Relaxed structures: Pt(111) on SnO2-ended BaSnO3(001) (cubic perovskite structure)

The metal film is strained to fit the substrate, and the learned potential PET-MAD placed it. DFT then relaxed the substrate's upper half and the film's two nearest planes, with the rest of the film rigid.

The substrate's slab alone (12 Ba, 36 O and 12 Sn atoms), relaxed in r2SCAN+rVV10:
60
Lattice="-8.2366 0 0 -4.1183 -12.3549 0 0 0 26.4503" pbc="T T F"
O -10.296 -10.295 5.5
O -6.177 -10.295 5.5
O -6.177 -6.177 5.5
O -2.059 -6.177 5.5
O -6.177 -2.059 5.5
O -2.059 -2.059 5.5
Ba -8.236 -8.237 5.596
Ba -4.118 -8.237 5.596
Ba -8.236 -4.119 5.596
Ba -4.118 -4.119 5.596
Ba -4.118 0 5.596
Ba 0 0 5.596
Sn -10.296 -10.296 7.537
O -8.237 -10.296 7.537
Sn -6.178 -10.296 7.537
O -4.118 -10.296 7.537
O -10.296 -8.237 7.537
O -6.177 -8.237 7.537
O -8.237 -6.178 7.537
Sn -6.177 -6.178 7.537
O -4.118 -6.178 7.537
Sn -2.059 -6.178 7.537
O -6.177 -4.118 7.537
O -2.059 -4.118 7.537
O -8.237 -2.059 7.537
Sn -6.178 -2.059 7.537
O -4.118 -2.059 7.537
Sn -2.059 -2.059 7.537
O -6.178 0 7.537
O -2.059 0 7.537
O -10.296 -10.296 9.612
O -6.178 -10.296 9.612
O -6.178 -6.178 9.612
O -2.059 -6.178 9.612
O -6.178 -2.06 9.612
O -2.059 -2.06 9.612
Ba -8.237 -8.237 9.662
Ba -4.119 -8.237 9.662
Ba -8.237 -4.119 9.662
Ba -4.119 -4.119 9.662
Ba -4.119 0 9.662
Ba 0 0 9.662
Sn -10.296 -10.297 11.629
Sn -6.178 -10.297 11.629
Sn -6.178 -6.179 11.629
Sn -2.06 -6.179 11.629
Sn -6.178 -2.06 11.629
Sn -2.06 -2.06 11.629
O -8.237 -10.297 11.653
O -4.119 -10.297 11.653
O -10.296 -8.238 11.653
O -6.178 -8.238 11.653
O -8.237 -6.179 11.653
O -4.119 -6.179 11.653
O -6.178 -4.119 11.653
O -2.06 -4.119 11.653
O -8.237 -2.061 11.653
O -4.119 -2.061 11.653
O -6.178 -0.001 11.653
O -2.06 -0.001 11.653

The strained film alone (60 Pt atoms), relaxed in r2SCAN+rVV10:
60
Lattice="-8.2366 0 0 -4.1183 -12.3549 0 0 0 26.4503" pbc="T T F"
Pt -11.336 -11.051 13.968
Pt -8.591 -11.051 13.968
Pt -5.845 -11.051 13.968
Pt -9.963 -8.58 13.968
Pt -7.218 -8.58 13.968
Pt -4.472 -8.58 13.968
Pt -8.591 -6.109 13.968
Pt -5.845 -6.109 13.968
Pt -3.099 -6.109 13.968
Pt -7.218 -3.638 13.968
Pt -4.472 -3.638 13.968
Pt -1.727 -3.638 13.968
Pt -8.591 -1.167 13.968
Pt -5.845 -1.167 13.968
Pt -3.099 -1.167 13.968
Pt -9.95 -11.925 16.219
Pt -7.205 -11.925 16.219
Pt -4.459 -11.925 16.219
Pt -11.323 -9.454 16.219
Pt -8.578 -9.454 16.219
Pt -5.832 -9.454 16.219
Pt -9.95 -6.983 16.219
Pt -7.205 -6.983 16.219
Pt -4.459 -6.983 16.219
Pt -8.578 -4.512 16.219
Pt -5.832 -4.512 16.219
Pt -3.087 -4.512 16.219
Pt -7.205 -2.041 16.219
Pt -4.459 -2.041 16.219
Pt -1.714 -2.041 16.219
Pt -9.946 -10.299 18.433
Pt -7.2 -10.299 18.433
Pt -4.455 -10.299 18.433
Pt -8.573 -7.828 18.433
Pt -5.828 -7.828 18.433
Pt -3.082 -7.828 18.433
Pt -9.946 -5.357 18.433
Pt -7.2 -5.357 18.433
Pt -4.455 -5.357 18.433
Pt -8.573 -2.886 18.433
Pt -5.828 -2.886 18.433
Pt -3.082 -2.886 18.433
Pt -7.2 -0.415 18.433
Pt -4.455 -0.415 18.433
Pt -1.709 -0.415 18.433
Pt -11.319 -11.123 20.7
Pt -8.573 -11.123 20.7
Pt -5.828 -11.123 20.7
Pt -9.946 -8.652 20.7
Pt -7.2 -8.652 20.7
Pt -4.455 -8.652 20.7
Pt -8.573 -6.181 20.7
Pt -5.828 -6.181 20.7
Pt -3.082 -6.181 20.7
Pt -7.2 -3.71 20.7
Pt -4.455 -3.71 20.7
Pt -1.709 -3.71 20.7
Pt -8.573 -1.239 20.7
Pt -5.828 -1.239 20.7
Pt -3.082 -1.239 20.7
